Relaxed structures: Hg0.6875Zn0.3125Te/Hg0.375Cd0.625S0.25Te0.75 on CdTe(001)

Each layer is strained to the substrate's lattice, and an alloy is one quasirandom cell.

A superlattice of the two layers (Cd15Hg27S5Te43Zn6), relaxed in r2SCAN:
96
Lattice="9.232 0 0 0 9.232 0 0 0 37.0061" pbc="T T T"
Zn 4.614 9.017 0.665
Hg 0.011 4.584 0.753
Hg 4.603 4.71 0.808
Hg 0.014 0.013 0.853
Te 6.768 9.223 2.249
Te 6.929 4.621 2.345
Te 2.471 9.199 2.276
Te 2.3 4.643 2.379
Hg 2.419 2.271 3.912
Hg 6.816 2.275 3.921
Hg 6.895 6.962 3.899
Hg 2.356 6.965 3.992
Te 0 2.289 5.429
Te 9.211 6.938 5.49
Te 4.658 6.809 5.609
Te 4.616 2.411 5.674
Hg 9.183 0.023 7.087
Zn 4.642 4.642 7.135
Hg 9.183 4.593 7.069
Hg 4.649 9.2 7.119
Te 2.407 4.722 8.563
Te 6.812 4.609 8.672
Te 2.293 9.122 8.65
Te 6.929 0.004 8.761
Hg 2.383 2.333 10.081
Zn 6.889 2.327 10.094
Zn 2.345 6.903 10.076
Zn 6.891 6.903 10.084
Te 0.002 6.886 11.382
Te 9.136 2.333 11.476
Te 4.618 7.019 11.517
Te 4.742 2.216 11.632
Hg 9.206 9.197 13.003
Hg 9.198 4.646 13.081
Hg 4.64 4.66 13.098
Zn 4.644 9.205 13.055
Te 2.405 0.005 14.506
Te 2.295 4.6 14.649
Te 6.83 9.2 14.571
Te 6.931 4.625 14.72
Hg 6.94 2.245 16.24
Hg 2.292 2.251 16.226
Hg 2.34 6.972 16.174
Hg 6.899 6.969 16.288
Te 4.61 2.313 17.84
Te 0.03 6.941 17.814
Te 0.006 2.284 17.887
Te 4.589 6.895 17.874
Hg 4.608 0.008 19.421
Cd 4.611 4.594 19.488
Hg 0.012 4.652 19.463
Hg 0.003 9.182 19.507
Te 2.323 4.651 21.126
Te 6.915 4.65 21.104
Te 2.333 9.214 21.082
Te 6.895 9.21 21.069
Cd 6.935 2.295 22.647
Cd 2.305 2.293 22.661
Cd 6.733 6.956 22.749
Cd 2.5 6.965 22.762
Te 9.229 6.946 24.127
Te 4.623 2.259 24.231
S 4.619 7.008 24.21
Te 0.001 2.299 24.273
Cd 4.601 4.79 25.501
Cd 0 4.692 25.771
Cd 4.617 9.101 25.782
Hg 9.197 9.169 25.797
S 2.365 9.162 27.078
S 6.86 9.178 27.091
Te 6.839 4.638 27.184
Te 2.38 4.668 27.208
Cd 2.324 2.089 28.434
Hg 6.901 2.094 28.54
Cd 2.469 7.131 28.629
Hg 6.811 7.079 28.601
Te 0.011 6.999 30.042
S 4.612 7.009 30.031
Te 0.019 2.267 30.087
Te 4.581 2.277 30.092
Cd 4.611 4.83 31.383
Hg 0 4.671 31.636
Hg 4.611 9.1 31.565
Hg 9.22 9.211 31.757
Te 2.401 4.708 33.164
Te 6.827 4.706 33.155
Te 2.363 9.176 33.242
Te 6.853 9.183 33.243
Cd 2.407 2.347 34.684
Cd 6.82 2.353 34.693
Cd 2.513 6.927 34.926
Cd 6.718 6.924 34.919
Te 0.002 2.288 36.171
Te 9.231 6.933 36.244
Te 4.609 2.186 36.406
S 4.616 7.034 36.412
